Relaxed structures from a DFT study of these cases:
- Cu in place of one Rh atom 0.2 Å below the Al/Rh-terminated RhAl(110) surface
- Cu in place of one Rh atom 2.3 Å below the Al/Rh-terminated RhAl(110) surface
- Cu in place of one Rh atom 4.3 Å below the Al/Rh-terminated RhAl(110) surface

They can include metastable forms, forms that only their symmetry keeps from distorting, and reference structures, such as a clean host or a free molecule. Many lattices were held, and may come from another functional. Learned potentials proposed many of the starting structures, and made any amorphous part.

A slab (36 Al, 1 Cu and 35 Rh atoms), relaxed in rev-vdW-DF2 with the first 24 atoms held:
72
Lattice="8.9631 0 0 -2.9877 8.4505 0 0 0 24.1" pbc="T T F"
Rh 4.482 0 5.5
Al 1.992 0.704 5.5
Rh -0.498 1.408 5.5
Al 5.975 2.113 5.5
Rh 3.486 2.817 5.5
Al 0.996 3.521 5.5
Rh -1.494 4.225 5.5
Al 4.979 4.929 5.5
Rh 2.49 5.634 5.5
Al 0 6.338 5.5
Rh -2.49 7.042 5.5
Al 3.984 7.746 5.5
Al 0 0 7.613
Rh 6.473 0.704 7.613
Al 3.984 1.408 7.613
Rh 1.494 2.113 7.613
Al -0.996 2.817 7.613
Rh 5.477 3.521 7.613
Al 2.988 4.225 7.613
Rh 0.498 4.929 7.613
Al -1.992 5.634 7.613
Rh 4.482 6.338 7.613
Al 1.992 7.042 7.613
Rh -0.498 7.746 7.613
Rh 4.483 0 9.721
Al 1.992 0.704 9.709
Rh 8.464 1.408 9.721
Al 5.975 2.113 9.712
Rh 3.484 2.817 9.718
Al 0.995 3.52 9.713
Rh -1.493 4.226 9.724
Al 4.979 4.929 9.712
Rh 2.489 5.633 9.724
Al 0 6.338 9.713
Rh -2.488 7.042 9.718
Al 3.984 7.746 9.712
Al 0.001 0 11.838
Rh 6.473 0.704 11.823
Al 3.983 1.409 11.838
Rh 1.495 2.108 11.816
Al 7.966 2.819 11.84
Rh 5.476 3.521 11.822
Al 2.987 4.227 11.84
Rh 0.498 4.93 11.823
Al -1.992 5.632 11.839
Rh 4.483 6.338 11.822
Al 1.994 7.04 11.84
Rh -0.499 7.751 11.816
Rh -0.495 1.411 13.902
Rh 3.481 2.817 13.902
Rh -1.455 4.239 13.921
Rh 2.451 5.62 13.921
Rh -2.485 7.042 13.902
Rh 1.491 8.448 13.901
Al 1.992 0.704 13.988
Al 5.975 2.116 13.966
Al 1 3.509 13.953
Al 4.979 4.929 13.969
Al -0.004 6.35 13.954
Al 3.984 7.743 13.966
Rh 6.473 0.704 15.961
Rh 1.474 2.174 15.971
Rh 5.502 3.524 15.956
Cu 0.498 4.929 16.02
Rh 4.457 6.335 15.956
Rh -0.478 7.685 15.971
Al 3.987 1.413 16.153
Al 7.945 2.783 16.161
Al 3.041 4.212 16.161
Al 6.918 5.647 16.162
Al 2.014 7.076 16.161
Al 5.972 8.446 16.153

A slab (36 Al, 1 Cu and 35 Rh atoms), relaxed in rev-vdW-DF2 with the first 24 atoms held:
72
Lattice="8.9631 0 0 -2.9877 8.4505 0 0 0 24.1" pbc="T T F"
Rh 4.482 0 5.5
Al 1.992 0.704 5.5
Rh -0.498 1.408 5.5
Al 5.975 2.113 5.5
Rh 3.486 2.817 5.5
Al 0.996 3.521 5.5
Rh -1.494 4.225 5.5
Al 4.979 4.929 5.5
Rh 2.49 5.634 5.5
Al 0 6.338 5.5
Rh -2.49 7.042 5.5
Al 3.984 7.746 5.5
Al 0 0 7.613
Rh 6.473 0.704 7.613
Al 3.984 1.408 7.613
Rh 1.494 2.113 7.613
Al -0.996 2.817 7.613
Rh 5.477 3.521 7.613
Al 2.988 4.225 7.613
Rh 0.498 4.929 7.613
Al -1.992 5.634 7.613
Rh 4.482 6.338 7.613
Al 1.992 7.042 7.613
Rh -0.498 7.746 7.613
Rh 4.481 0.003 9.717
Al 1.993 0.705 9.713
Rh -0.498 1.408 9.725
Al 5.974 2.112 9.713
Rh 3.486 2.814 9.717
Al 0.995 3.522 9.713
Rh 7.465 4.225 9.722
Al 4.979 4.931 9.712
Rh 2.49 5.634 9.726
Al 0.001 6.336 9.712
Rh -2.486 7.043 9.722
Al 3.985 7.745 9.713
Al 0.001 0 11.837
Rh 6.47 0.7 11.824
Rh 1.498 2.117 11.824
Al 7.966 2.817 11.836
Rh 5.471 3.521 11.823
Al 2.99 4.22 11.827
Rh 0.525 4.938 11.843
Al -1.992 5.634 11.834
Rh 4.455 6.329 11.843
Al 1.99 7.048 11.826
Rh -0.491 7.746 11.823
Al 3.984 1.408 11.853
Rh -0.498 1.408 13.895
Rh 3.47 2.851 13.898
Rh -1.488 4.224 13.887
Rh 6.468 7.043 13.887
Rh 1.51 8.417 13.898
Al 1.996 0.705 13.975
Al 5.971 2.112 13.975
Al 0.982 3.505 13.973
Al 5.002 4.925 13.97
Cu 2.49 5.634 13.962
Al -0.022 6.342 13.97
Al 3.998 7.762 13.973
Rh 0.536 4.944 15.94
Rh 4.444 6.323 15.94
Rh 6.468 0.695 15.963
Rh 1.5 2.122 15.963
Rh 5.471 3.529 15.958
Rh -0.491 7.739 15.958
Al -0.999 2.826 16.147
Al -1.992 5.634 16.142
Al -2.984 8.442 16.147
Al 3.984 1.408 16.183
Al 2.993 4.208 16.27
Al 1.987 7.059 16.27

A slab (36 Al, 1 Cu and 35 Rh atoms), relaxed in rev-vdW-DF2 with the first 24 atoms held:
72
Lattice="8.9631 0 0 -2.9877 8.4505 0 0 0 24.1" pbc="T T F"
Rh 4.482 0 5.5
Al 1.992 0.704 5.5
Rh -0.498 1.408 5.5
Al 5.975 2.113 5.5
Rh 3.486 2.817 5.5
Al 0.996 3.521 5.5
Rh -1.494 4.225 5.5
Al 4.979 4.929 5.5
Rh 2.49 5.634 5.5
Al 0 6.338 5.5
Rh -2.49 7.042 5.5
Al 3.984 7.746 5.5
Al 0 0 7.613
Rh 6.473 0.704 7.613
Al 3.984 1.408 7.613
Rh 1.494 2.113 7.613
Al -0.996 2.817 7.613
Rh 5.477 3.521 7.613
Al 2.988 4.225 7.613
Rh 0.498 4.929 7.613
Al -1.992 5.634 7.613
Rh 4.482 6.338 7.613
Al 1.992 7.042 7.613
Rh -0.498 7.746 7.613
Al 1.992 0.704 9.717
Rh -0.494 1.413 9.724
Al 5.975 2.113 9.712
Rh 3.484 2.819 9.725
Al 0.999 3.516 9.701
Rh -1.475 4.231 9.736
Al 4.98 4.929 9.711
Rh 2.471 5.628 9.736
Al -0.003 6.342 9.701
Rh -2.488 7.04 9.725
Al 3.984 7.746 9.712
Rh 1.49 8.446 9.724
Al 0.003 0.001 11.84
Rh 6.473 0.704 11.818
Al 3.981 1.407 11.84
Rh 1.485 2.141 11.816
Al 7.961 2.804 11.839
Rh 5.489 3.522 11.818
Al 3.006 4.221 11.838
Cu 0.498 4.929 11.847
Al 6.954 5.637 11.839
Rh 4.47 6.337 11.818
Al 1.999 7.054 11.839
Rh -0.489 7.717 11.816
Rh -0.493 1.413 13.892
Rh 3.479 2.816 13.89
Rh -1.475 4.231 13.873
Rh 2.471 5.627 13.873
Rh -2.483 7.041 13.89
Rh 1.489 8.446 13.893
Al 1.992 0.704 13.978
Al 5.975 2.115 13.973
Al 1.001 3.504 13.996
Al 4.979 4.929 13.975
Al -0.005 6.354 13.996
Al 3.984 7.743 13.973
Rh 6.474 0.704 15.958
Rh 1.499 2.108 15.978
Rh 5.474 3.521 15.963
Rh 0.498 4.929 15.959
Rh 4.486 6.337 15.963
Rh -0.502 7.75 15.978
Al 0 0 16.16
Al 3.985 1.408 16.16
Al -0.996 2.816 16.166
Al 2.987 4.226 16.165
Al -1.991 5.632 16.165
Al 1.992 7.041 16.166
